Relaxed structures from a DFT study of a Ge vacancy near the interface of SiO2 on Si0.75Ge0.25(001) strained to Si

They can include metastable forms and reference structures, such as a clean host or a free molecule. Learned potentials proposed many of the starting structures, and made any amorphous part.

A periodic cell (Ge19H6O69Si113, charge -1, net moment 1 μB), relaxed in r2SCAN:
207
Lattice="10.8886 0 0 0 10.8886 0 0.5327 0.1803 30.2467" pbc="T T T"
O 2.819 8.195 0.139
O 8.316 2.721 0.233
Si 4.404 4.121 0.644
Si 1.659 7.104 0.594
Si 3.935 9.32 0.627
Si 1.281 1.285 0.716
Si 7.246 1.574 0.76
Si 9.434 3.784 0.833
Si 7.451 7.385 0.77
Si 9.144 9.111 0.754
Si 2.808 5.419 1.849
Si 5.578 8.214 1.949
Si 2.824 0.037 1.97
Si 8.323 5.529 1.974
Si 0.102 8.207 1.965
Si 5.681 2.772 2.057
Si 8.29 10.864 2.094
Si 10.922 2.609 2.175
Si 4.211 1.399 3.323
Si 1.485 4.073 3.316
Si 4.199 6.783 3.264
Si 7 4.151 3.405
Si 9.71 6.812 3.376
Si 1.468 9.557 3.35
Si 6.851 9.572 3.411
Si 9.608 1.283 3.529
Si 2.854 2.746 4.695
Ge 5.532 5.452 4.746
Si 2.864 8.177 4.669
Si 8.312 8.21 4.695
Ge 5.507 0.036 4.809
Si 8.31 2.758 4.801
Ge 0.135 5.414 4.778
Ge 0.122 10.825 4.851
Si 4.166 4.061 6.121
Ge 6.964 6.866 6.112
Ge 1.51 1.394 6.17
Ge 6.929 1.424 6.212
Si 9.652 4.064 6.206
Ge 1.534 6.838 6.152
Si 4.151 9.505 6.154
Si 9.612 9.486 6.208
Si 2.898 5.437 7.538
Si 8.26 5.443 7.531
Si 5.549 8.17 7.521
Si 11.017 2.739 7.59
Si 5.531 2.806 7.563
Si 10.993 8.147 7.562
Si 2.852 10.882 7.559
Si 8.281 10.88 7.581
Si 4.187 1.415 8.893
Si 9.583 1.424 8.933
Si 1.55 4.073 8.916
Si 6.691 4.351 8.918
Si 4.445 6.598 8.883
Si 9.612 6.791 8.904
Si 1.526 9.465 8.899
Si 6.913 9.492 8.918
Si 2.999 2.851 10.327
Si 8.156 2.891 10.284
Ge 11 5.401 10.267
Si 8.155 8.019 10.289
Si 2.986 8.064 10.255
Ge 5.524 10.905 10.265
Ge 10.987 10.851 10.314
Ge 1.58 1.407 11.647
Si 4.469 4.286 11.645
Ge 6.664 6.483 11.584
Si 9.539 9.408 11.61
Ge 6.877 1.436 11.701
Si 9.627 4.081 11.703
Ge 1.544 6.771 11.666
Si 4.19 9.525 11.675
Si 11.042 2.716 13.017
Si 10.939 8.096 12.979
Si 5.586 8.168 12.962
Si 8.227 10.817 12.959
Si 2.969 5.423 13.052
Si 8.289 5.451 13.076
Si 2.868 10.894 13.104
Si 5.532 2.82 13.157
Si 9.616 1.281 14.224
Si 1.418 9.43 14.288
Si 1.576 4.051 14.372
Si 4.26 6.908 14.381
Si 6.879 9.501 14.39
Si 4.194 1.417 14.534
Si 7.002 4.119 14.51
Si 9.64 6.788 14.467
Si 10.896 10.744 15.565
Si 8.392 2.635 15.697
Si 2.794 8.172 15.705
Ge 11.104 5.408 15.78
Ge 5.77 5.732 15.829
Si 8.277 8.212 15.782
Si 3.031 2.962 15.921
Ge 5.592 10.908 15.874
O 1.071 0.867 16.302
Si 10.095 3.617 16.958
Si 7.31 1.147 17.137
Si 4.209 4.595 17.064
Si 1.814 6.566 17.108
Si 3.962 9.627 17.084
Si 9.418 9.743 17.075
Si 0.818 2.003 17.427
O 2.329 2.611 17.43
Ge 6.935 7.178 17.481
O 3.029 5.597 17.64
O 8.374 10.888 17.654
H 3.059 10.56 17.816
O 5.01 3.966 18.343
H 9.67 3.99 18.322
O 6.808 2 18.444
O 1.107 7.188 18.442
O 10.007 8.96 18.401
Si 5.344 8.567 18.593
O 11.21 1.223 18.762
Si 6.321 3.401 19.089
O 7.546 4.472 19.142
O 9.586 6.414 19.189
Si 10.633 7.664 19.153
Si 8.001 6.031 19.358
O 5.943 9.854 19.455
O 4.757 7.542 19.754
Si 10.917 1.245 20.341
O 5.851 3.113 20.598
O 9.326 1.188 20.71
O 11.037 8.136 20.652
O 0.661 2.609 20.904
Si 5.636 10.417 20.943
O 4.64 0.798 21.007
O 7.739 6.333 20.955
O 0.691 10.783 20.965
O 3.256 2.986 21.225
Si 4.714 2.355 21.448
Si 4.563 7.681 21.357
O 1.586 4.977 21.626
Si 10.922 9.441 21.595
O 7.028 10.913 21.577
O 3.038 7.28 21.719
Si 8.588 0.262 21.828
Si 1.781 3.357 21.784
O 4.929 9.21 21.776
O 9.34 9.717 21.848
O 5.516 6.685 22.195
Si 7.015 6.122 22.39
Si 2.327 6.085 22.542
O 6.988 4.563 22.859
O 5.201 2.542 22.987
O 0.768 9.171 23.002
O 8.745 0.969 23.268
O 1.534 2.837 23.292
O 3.468 5.259 23.342
O 7.707 6.974 23.587
O 1.333 6.7 23.652
Si 6.201 3.511 23.817
H 1.992 3.251 24.031
Si 0.658 8.07 24.174
O 10.015 7.753 24.495
Si 8.09 1.215 24.716
O 7.205 2.569 24.664
O 5.34 4.373 24.887
Si 3.919 5.129 24.878
Si 8.573 7.226 24.929
O 7.184 10.809 25.136
O 2.749 4.215 25.542
O 1.365 8.626 25.499
O 4.041 6.584 25.557
O 9.317 1.447 25.744
O 8.711 5.821 25.741
O 7.943 8.373 25.896
O 5.428 8.844 25.944
Si 6.875 9.569 26.144
H 2.819 10.611 26.086
O 0.753 2.704 26.384
Si 4.535 7.675 26.65
Si 2.134 9.447 26.658
Si 2.029 3.583 26.844
Si 10.15 2.247 26.868
O 9.348 3.621 27.208
Si 8.961 5.201 27.218
O 3.239 8.413 27.283
O 3.109 2.635 27.577
O 5.278 4.172 27.649
O 6.919 10.202 27.64
O 1.62 4.804 27.807
O 5.396 6.851 27.758
O 1.071 9.965 27.765
O 10.175 6.045 27.914
O 5.364 1.464 27.966
O 10.342 1.202 28.097
O 7.595 5.374 28.055
Si 4.562 2.838 28.253
Si 6.013 5.462 28.332
Si 6.148 0.249 28.718
Si 0.571 5.55 28.784
Si 11.016 10.781 28.798
O 9.909 9.766 29.416
O 1.372 6.754 29.503
O 5.097 10.208 29.527
H 7.704 7.338 29.578
O 7.218 0.952 29.693
O 4.419 3.134 29.838
O 10.905 4.471 29.839
O 5.756 5.38 29.935
H 2.343 2.423 29.988
O 0.975 0.358 30.084

A periodic cell (Ge19H6O69Si113), relaxed in r2SCAN:
207
Lattice="10.8886 0 0 0 10.8886 0 0.5327 0.1803 30.2467" pbc="T T T"
O 2.818 8.196 0.136
O 8.323 2.717 0.23
Si 4.406 4.122 0.629
Si 1.658 7.105 0.58
Si 3.936 9.319 0.615
Si 1.28 1.28 0.698
Si 7.25 1.571 0.747
Si 9.142 9.105 0.738
Si 9.44 3.782 0.822
Si 7.45 7.377 0.759
Si 2.812 5.421 1.837
Si 5.578 8.21 1.937
Si 2.826 0.039 1.958
Si 5.686 2.773 2.043
Si 8.324 5.523 1.964
Si 0.1 8.207 1.954
Si 8.293 10.858 2.081
Si 0.044 2.61 2.164
Si 4.215 1.404 3.307
Si 1.495 4.074 3.301
Si 4.198 6.785 3.255
Si 1.467 9.56 3.334
Si 7.005 4.146 3.396
Si 9.71 6.81 3.362
Si 6.853 9.566 3.394
Si 9.617 1.278 3.51
Si 2.864 2.752 4.685
Ge 5.535 5.452 4.731
Si 2.861 8.184 4.658
Si 8.31 8.204 4.683
Ge 5.509 0.035 4.784
Si 8.322 2.749 4.787
Ge 0.143 5.413 4.756
Ge 0.125 10.824 4.842
Si 4.175 4.068 6.115
Ge 1.526 6.843 6.135
Ge 6.96 6.861 6.102
Si 4.147 9.521 6.136
Ge 1.518 1.398 6.152
Ge 6.939 1.407 6.187
Si 9.675 4.055 6.182
Si 9.611 9.482 6.191
Si 5.546 2.791 7.536
Si 2.894 5.45 7.522
Si 8.283 5.434 7.497
Si 5.542 8.183 7.496
Si 0.147 2.737 7.583
Si 10.985 8.149 7.553
Si 2.853 10.896 7.553
Si 8.286 10.868 7.572
Si 4.205 1.427 8.887
Si 9.6 1.411 8.912
Si 1.561 4.092 8.911
Si 6.778 4.275 8.87
Si 4.386 6.671 8.863
Si 9.607 6.774 8.894
Si 1.515 9.479 8.88
Si 6.896 9.489 8.908
Si 2.954 8.093 10.246
Si 3.06 2.915 10.31
Si 8.188 2.857 10.271
Ge 11.001 5.402 10.269
Si 8.101 7.966 10.261
Ge 5.523 10.907 10.268
Ge 10.99 10.852 10.299
Ge 1.606 1.439 11.644
Si 9.512 9.384 11.608
Ge 6.884 1.434 11.695
Si 9.634 4.064 11.694
Si 4.546 4.384 11.75
Ge 6.599 6.438 11.698
Ge 1.535 6.783 11.664
Si 4.168 9.539 11.668
Si 11.046 2.715 13.019
Si 10.926 8.095 12.981
Si 5.516 8.173 12.993
Si 8.222 10.81 12.957
Si 8.284 5.387 13.103
Si 2.954 5.471 13.091
Si 2.86 10.903 13.106
Si 5.575 2.818 13.186
Si 9.616 1.274 14.222
Si 1.404 9.438 14.289
Si 1.578 4.043 14.378
Si 4.231 6.926 14.446
Si 6.885 9.486 14.385
Si 4.19 1.419 14.53
Si 9.624 6.789 14.462
Si 7.01 4.101 14.573
Si 10.889 10.746 15.573
Si 8.415 2.618 15.723
Si 2.765 8.203 15.741
Ge 11.095 5.407 15.774
Si 8.269 8.202 15.791
Si 3.037 2.959 15.929
Ge 5.769 5.739 15.856
Ge 5.593 10.903 15.861
O 1.069 0.876 16.289
Si 10.112 3.614 16.975
Si 7.309 1.135 17.143
Si 4.202 4.594 17.079
Si 1.796 6.573 17.118
Si 3.958 9.654 17.098
Si 9.417 9.736 17.085
Si 0.828 1.993 17.439
O 2.342 2.596 17.433
Ge 6.931 7.181 17.503
O 3.01 5.595 17.626
O 8.36 10.868 17.661
H 3.079 10.611 17.825
H 9.677 4.003 18.329
O 6.782 1.994 18.428
O 4.996 3.965 18.356
O 10.003 8.945 18.401
O 1.092 7.169 18.458
Si 5.336 8.578 18.604
O 11.211 1.197 18.756
Si 6.309 3.392 19.097
O 7.537 4.462 19.128
O 9.576 6.404 19.189
Si 10.621 7.654 19.172
Si 7.995 6.016 19.373
O 5.939 9.86 19.458
O 4.735 7.547 19.745
Si 10.92 1.233 20.343
O 5.851 3.097 20.603
O 9.329 1.179 20.705
O 11.021 8.13 20.665
O 0.67 2.603 20.88
O 4.635 0.789 21.017
O 7.733 6.318 20.961
Si 5.635 10.414 20.956
O 0.695 10.772 20.965
O 3.257 2.983 21.225
Si 4.55 7.674 21.356
Si 4.71 2.346 21.46
O 1.581 4.972 21.618
Si 10.923 9.438 21.612
O 7.031 10.908 21.577
O 3.024 7.276 21.714
Si 8.59 0.265 21.835
Si 1.778 3.353 21.778
O 4.931 9.198 21.776
O 9.344 9.721 21.867
O 5.503 6.664 22.172
Si 6.999 6.108 22.396
Si 2.319 6.078 22.541
O 6.98 4.55 22.859
O 5.199 2.531 22.996
O 0.78 9.164 23.011
O 8.74 0.988 23.266
O 1.518 2.826 23.28
O 3.465 5.252 23.334
O 7.673 6.969 23.593
O 1.329 6.689 23.654
Si 6.196 3.504 23.828
H 1.969 3.236 24.026
Si 0.646 8.056 24.176
O 9.996 7.74 24.456
Si 8.088 1.215 24.719
O 7.199 2.568 24.679
O 5.334 4.373 24.889
Si 3.912 5.127 24.872
Si 8.562 7.219 24.922
O 7.187 10.802 25.126
O 2.741 4.211 25.533
O 4.032 6.584 25.548
O 1.325 8.596 25.521
O 9.315 1.439 25.748
O 8.711 5.815 25.734
O 7.946 8.368 25.896
O 5.429 8.84 25.934
H 2.794 10.593 26.041
Si 6.876 9.564 26.135
O 0.749 2.701 26.383
Si 4.532 7.675 26.638
Si 2.123 9.439 26.647
Si 2.026 3.579 26.837
Si 10.147 2.244 26.867
O 9.345 3.618 27.21
Si 8.959 5.198 27.211
O 3.238 8.417 27.273
O 3.107 2.632 27.571
O 5.277 4.17 27.645
O 6.919 10.199 27.632
O 1.623 4.802 27.803
O 5.391 6.851 27.75
O 1.082 9.974 27.769
O 10.173 6.042 27.909
O 5.365 1.464 27.962
O 10.342 1.205 28.103
O 7.593 5.376 28.05
Si 4.56 2.836 28.245
Si 6.01 5.464 28.32
Si 6.15 0.248 28.706
Si 0.572 5.55 28.772
Si 11.014 10.779 28.793
O 9.906 9.756 29.404
O 1.371 6.756 29.494
O 5.1 10.209 29.522
H 7.701 7.325 29.57
O 7.22 0.948 29.687
O 4.415 3.133 29.833
O 10.913 4.475 29.839
O 5.756 5.384 29.927
H 2.338 2.406 29.958
O 0.956 0.346 30.099

A periodic cell (Ge19H6O69Si113, charge +1, net moment 1 μB), relaxed in r2SCAN:
207
Lattice="10.8886 0 0 0 10.8886 0 0.5327 0.1803 30.2467" pbc="T T T"
O 2.831 8.214 0.165
O 8.34 2.731 0.258
Si 4.417 4.128 0.629
Si 1.67 7.117 0.589
Si 3.951 9.339 0.631
Si 1.292 1.298 0.713
Si 7.263 1.583 0.757
Si 9.456 3.801 0.838
Si 7.47 7.403 0.781
Si 9.162 9.128 0.759
Si 2.825 5.432 1.846
Si 2.841 0.059 1.977
Si 8.341 5.545 1.982
Si 0.117 8.22 1.972
Si 5.596 8.237 1.96
Si 5.697 2.788 2.053
Si 8.306 10.877 2.103
Si 0.056 2.628 2.187
Si 4.227 1.428 3.33
Si 1.512 4.091 3.326
Si 4.219 6.794 3.255
Si 1.486 9.573 3.347
Si 7.009 4.174 3.397
Si 9.727 6.831 3.389
Si 6.868 9.595 3.427
Si 9.62 1.305 3.53
Si 2.889 2.781 4.719
Ge 5.545 5.47 4.745
Si 2.896 8.191 4.658
Si 8.316 8.216 4.71
Ge 5.526 0.076 4.823
Si 8.318 2.793 4.794
Ge 0.161 5.43 4.789
Ge 0.137 10.842 4.84
Ge 1.526 1.415 6.149
Ge 1.575 6.862 6.149
Ge 6.962 6.864 6.133
Si 4.163 9.528 6.141
Ge 6.942 1.488 6.226
Si 4.208 4.104 6.161
Si 9.662 4.081 6.202
Si 9.624 9.506 6.187
Si 0.138 8.175 7.527
Si 5.576 8.216 7.528
Si 2.86 10.897 7.536
Si 8.301 10.918 7.547
Si 0.135 2.746 7.567
Si 5.549 2.859 7.641
Si 2.914 5.447 7.589
Si 8.292 5.469 7.552
Si 4.193 1.403 8.881
Si 9.63 1.402 8.908
Si 1.523 4.077 8.909
Si 9.678 6.815 8.868
Si 4.25 6.874 8.911
Si 1.495 9.527 8.871
Si 6.932 9.562 8.887
Si 6.922 4.239 9.021
Si 8.265 8.131 10.182
Si 2.884 2.741 10.279
Si 8.268 2.779 10.328
Ge 10.996 5.404 10.267
Si 2.862 8.185 10.304
Ge 10.976 10.85 10.302
Ge 5.524 10.912 10.265
Ge 6.844 6.645 11.417
Si 9.564 9.437 11.627
Ge 1.525 1.353 11.676
Ge 6.879 1.408 11.708
Si 4.232 4.054 11.676
Si 9.665 4.052 11.71
Ge 1.507 6.775 11.673
Si 4.167 9.566 11.679
Si 5.538 8.118 12.876
Si 11.034 2.692 13.05
Si 2.917 5.411 13.043
Si 8.249 5.398 13.005
Si 10.915 8.086 12.988
Si 8.21 10.793 12.965
Si 2.844 10.885 13.13
Si 5.517 2.765 13.155
Si 9.587 1.259 14.235
Si 4.262 6.858 14.345
Si 1.4 9.408 14.299
Si 6.867 9.439 14.347
Si 1.554 4.029 14.389
Si 9.585 6.778 14.432
Si 6.951 4.119 14.484
Si 4.168 1.386 14.551
Si 10.879 10.726 15.574
Si 8.358 2.634 15.672
Si 2.799 8.137 15.668
Ge 11.048 5.39 15.755
Ge 5.75 5.722 15.833
Si 8.243 8.182 15.775
Ge 5.57 10.844 15.839
Si 3.015 2.942 15.94
O 1.048 0.866 16.287
Si 10.061 3.599 16.951
Si 7.271 1.134 17.106
Si 4.182 4.583 17.073
Si 1.778 6.56 17.076
Si 3.945 9.584 17.072
Si 9.388 9.73 17.072
Si 0.789 1.986 17.434
O 2.3 2.598 17.431
Ge 6.92 7.157 17.493
O 2.977 5.576 17.602
O 8.346 10.888 17.613
H 3.016 10.536 17.74
H 9.631 3.988 18.304
O 6.741 1.993 18.387
O 4.988 3.988 18.353
O 1.069 7.209 18.385
O 9.947 8.939 18.392
Si 5.325 8.554 18.609
O 11.17 1.204 18.751
Si 6.294 3.387 19.087
O 7.533 4.445 19.116
Si 10.606 7.654 19.146
O 9.576 6.389 19.164
Si 7.998 5.995 19.368
O 5.917 9.852 19.441
O 4.745 7.52 19.749
Si 10.909 1.232 20.347
O 5.846 3.082 20.59
O 11.029 8.126 20.63
O 9.32 1.179 20.715
O 0.673 2.597 20.878
O 7.736 6.305 20.95
Si 5.627 10.405 20.948
O 0.69 10.765 20.946
O 4.63 0.782 21.011
O 3.258 2.98 21.226
Si 4.554 7.659 21.363
Si 4.707 2.338 21.46
O 1.578 4.963 21.634
Si 10.921 9.427 21.591
O 7.028 10.893 21.56
O 3.03 7.259 21.714
Si 8.585 0.246 21.835
Si 1.778 3.343 21.784
O 4.926 9.188 21.766
O 9.34 9.702 21.84
O 5.519 6.665 22.183
Si 7.015 6.102 22.397
Si 2.323 6.068 22.553
O 6.988 4.544 22.853
O 5.208 2.525 22.99
O 0.775 9.149 22.987
O 8.741 0.949 23.273
O 1.521 2.806 23.283
O 3.472 5.246 23.343
O 7.71 6.96 23.583
O 1.34 6.691 23.667
Si 6.206 3.497 23.824
H 1.972 3.213 24.03
Si 0.659 8.064 24.176
O 10.014 7.749 24.488
Si 8.097 1.209 24.725
O 7.213 2.563 24.669
O 5.346 4.363 24.89
Si 3.926 5.123 24.878
Si 8.576 7.219 24.927
O 7.191 10.807 25.151
O 2.757 4.213 25.548
O 1.355 8.636 25.5
O 4.055 6.58 25.554
O 9.327 1.447 25.749
O 8.718 5.816 25.745
O 7.941 8.362 25.896
O 5.428 8.85 25.955
Si 6.881 9.562 26.149
H 2.827 10.612 26.087
O 0.761 2.708 26.396
Si 4.537 7.674 26.648
Si 2.139 9.448 26.655
Si 2.04 3.583 26.849
Si 10.156 2.251 26.871
O 9.354 3.622 27.225
Si 8.97 5.203 27.221
O 3.236 8.406 27.283
O 3.119 2.635 27.589
O 5.294 4.175 27.657
O 6.934 10.191 27.653
O 1.641 4.803 27.824
O 5.399 6.857 27.765
O 1.088 9.968 27.779
O 10.187 6.045 27.92
O 5.386 1.469 27.972
O 10.351 1.211 28.109
O 7.609 5.388 28.071
Si 4.577 2.84 28.25
Si 6.024 5.472 28.328
Si 6.169 0.253 28.714
Si 0.587 5.559 28.779
Si 11.032 10.792 28.797
O 9.926 9.777 29.432
O 1.384 6.767 29.509
O 5.116 10.225 29.544
H 7.712 7.343 29.595
O 7.237 0.954 29.703
O 4.435 3.132 29.844
O 10.93 4.494 29.862
O 5.767 5.393 29.939
H 2.358 2.445 29.999
O 0.982 0.369 30.1

A periodic cell (Ge19H6O69Si113, charge +2), relaxed in r2SCAN:
207
Lattice="10.8886 0 0 0 10.8886 0 0.5327 0.1803 30.2467" pbc="T T T"
O 2.824 8.209 0.16
O 8.336 2.725 0.252
Si 4.409 4.122 0.618
Si 1.663 7.112 0.575
Si 3.946 9.333 0.617
Si 1.283 1.289 0.702
Si 7.257 1.577 0.744
Si 9.151 9.119 0.743
Si 9.453 3.795 0.825
Si 7.461 7.393 0.765
Si 2.817 5.427 1.835
Si 5.588 8.226 1.945
Si 2.835 0.052 1.966
Si 5.691 2.781 2.042
Si 8.334 5.537 1.969
Si 0.107 8.214 1.96
Si 8.298 10.869 2.091
Si 0.052 2.622 2.178
Si 4.209 6.788 3.242
Si 4.221 1.42 3.316
Si 1.505 4.086 3.314
Si 1.477 9.567 3.333
Si 7.003 4.165 3.385
Si 9.718 6.824 3.374
Si 6.862 9.582 3.41
Si 9.615 1.296 3.515
Si 2.886 8.184 4.647
Si 2.882 2.774 4.704
Ge 5.538 5.463 4.73
Si 8.309 8.207 4.697
Ge 5.517 0.06 4.805
Si 8.313 2.782 4.781
Ge 0.15 5.423 4.774
Ge 0.13 10.834 4.83
Ge 1.52 1.409 6.133
Si 4.201 4.097 6.143
Ge 1.558 6.858 6.134
Ge 6.952 6.855 6.118
Si 4.153 9.52 6.13
Ge 6.942 1.461 6.203
Si 9.659 4.069 6.188
Si 9.617 9.496 6.175
Si 8.287 5.462 7.532
Si 5.569 8.207 7.516
Si 11.013 8.168 7.522
Si 2.85 10.891 7.524
Si 8.297 10.903 7.541
Si 11.02 2.736 7.555
Si 5.541 2.833 7.605
Si 2.902 5.441 7.566
Si 4.199 1.386 8.867
Si 9.631 1.39 8.896
Si 1.51 4.084 8.894
Si 9.661 6.803 8.865
Si 4.219 6.875 8.886
Si 1.488 9.521 8.859
Si 6.921 9.548 8.883
Si 6.94 4.175 8.964
Si 2.879 2.74 10.244
Si 8.236 8.104 10.182
Si 8.277 2.769 10.314
Ge 10.987 5.401 10.264
Si 2.86 8.19 10.29
Ge 10.973 10.842 10.286
Ge 5.52 10.903 10.264
Ge 6.836 6.654 11.509
Si 9.553 9.429 11.622
Ge 1.521 1.348 11.687
Ge 6.89 1.397 11.691
Si 9.66 4.051 11.706
Ge 1.49 6.793 11.654
Si 4.163 9.563 11.678
Si 4.099 3.947 11.856
Si 5.529 8.142 12.908
Si 11.033 2.7 13.046
Si 8.263 5.389 13.03
Si 10.911 8.095 12.989
Si 8.216 10.794 12.967
Si 2.895 5.492 13.082
Si 2.849 10.882 13.131
Si 5.579 2.745 13.194
Si 9.594 1.261 14.238
Si 1.399 9.412 14.304
Si 1.56 4.021 14.395
Si 9.595 6.786 14.443
Si 4.276 6.888 14.395
Si 6.884 9.447 14.365
Si 6.974 4.131 14.527
Si 4.166 1.376 14.562
Si 10.887 10.735 15.582
Si 8.38 2.634 15.691
Si 2.795 8.161 15.694
Ge 11.065 5.404 15.763
Si 8.255 8.186 15.79
Si 3.034 2.95 15.948
Ge 5.768 5.737 15.863
Ge 5.588 10.854 15.854
O 1.062 0.881 16.276
Si 10.087 3.603 16.957
Si 7.289 1.14 17.126
Si 4.197 4.589 17.092
Si 1.79 6.571 17.097
Si 3.951 9.609 17.086
Si 9.406 9.734 17.088
Si 0.808 1.982 17.444
O 2.318 2.599 17.432
Ge 6.937 7.171 17.52
O 2.988 5.581 17.606
O 8.354 10.885 17.623
H 3.031 10.571 17.752
H 9.659 4.021 18.302
O 6.753 1.999 18.395
O 5.001 3.987 18.363
O 1.078 7.205 18.403
O 9.966 8.939 18.398
Si 5.331 8.57 18.622
O 11.18 1.188 18.746
Si 6.308 3.391 19.106
O 7.547 4.449 19.114
O 9.586 6.394 19.172
Si 10.617 7.658 19.169
Si 8.013 5.994 19.391
O 5.919 9.87 19.441
O 4.737 7.533 19.743
Si 10.924 1.233 20.35
O 5.86 3.085 20.603
O 11.037 8.136 20.646
O 9.336 1.186 20.715
O 0.694 2.607 20.846
O 4.637 0.789 21.017
O 7.75 6.301 20.965
Si 5.635 10.415 20.957
O 0.706 10.77 20.952
O 3.27 2.993 21.221
Si 4.554 7.664 21.364
Si 4.713 2.344 21.472
O 1.584 4.973 21.622
Si 10.935 9.438 21.61
O 7.042 10.899 21.552
O 3.03 7.268 21.712
Si 8.596 0.259 21.84
Si 1.787 3.354 21.772
O 4.94 9.19 21.765
O 9.354 9.717 21.851
O 5.518 6.656 22.164
Si 7.011 6.099 22.409
Si 2.324 6.074 22.551
O 6.988 4.542 22.861
O 5.208 2.527 23.001
O 0.789 9.157 23.003
O 8.738 0.97 23.274
O 1.516 2.808 23.264
O 3.474 5.25 23.338
O 7.687 6.966 23.595
O 1.339 6.692 23.664
Si 6.205 3.499 23.837
H 1.961 3.208 24.019
Si 0.654 8.06 24.181
O 10.004 7.745 24.463
Si 8.091 1.21 24.729
O 7.208 2.565 24.686
O 5.342 4.372 24.895
Si 3.919 5.124 24.877
Si 8.572 7.22 24.928
O 7.186 10.803 25.139
O 2.75 4.205 25.537
O 1.333 8.616 25.52
O 4.039 6.58 25.557
O 8.718 5.816 25.742
O 9.319 1.436 25.758
O 7.948 8.364 25.901
O 5.429 8.841 25.946
Si 6.879 9.559 26.14
H 2.806 10.607 26.064
O 0.751 2.703 26.387
Si 4.531 7.675 26.644
Si 2.131 9.446 26.653
Si 2.03 3.579 26.837
Si 10.15 2.248 26.87
O 9.35 3.62 27.226
Si 8.961 5.199 27.217
O 3.238 8.415 27.284
O 3.105 2.632 27.586
O 6.928 10.192 27.644
O 5.279 4.174 27.656
O 1.628 4.803 27.808
O 5.389 6.857 27.766
O 1.092 9.973 27.787
O 10.171 6.044 27.928
O 5.375 1.468 27.967
O 10.349 1.215 28.116
O 7.598 5.383 28.065
Si 4.563 2.836 28.242
Si 6.014 5.469 28.321
Si 6.161 0.252 28.701
Si 0.58 5.555 28.768
Si 11.024 10.789 28.793
O 9.915 9.77 29.421
O 1.379 6.763 29.499
O 5.112 10.222 29.538
H 7.702 7.329 29.582
O 7.229 0.95 29.696
O 4.422 3.124 29.84
O 10.936 4.491 29.862
O 5.76 5.388 29.936
H 2.346 2.428 29.979
O 0.958 0.354 30.115
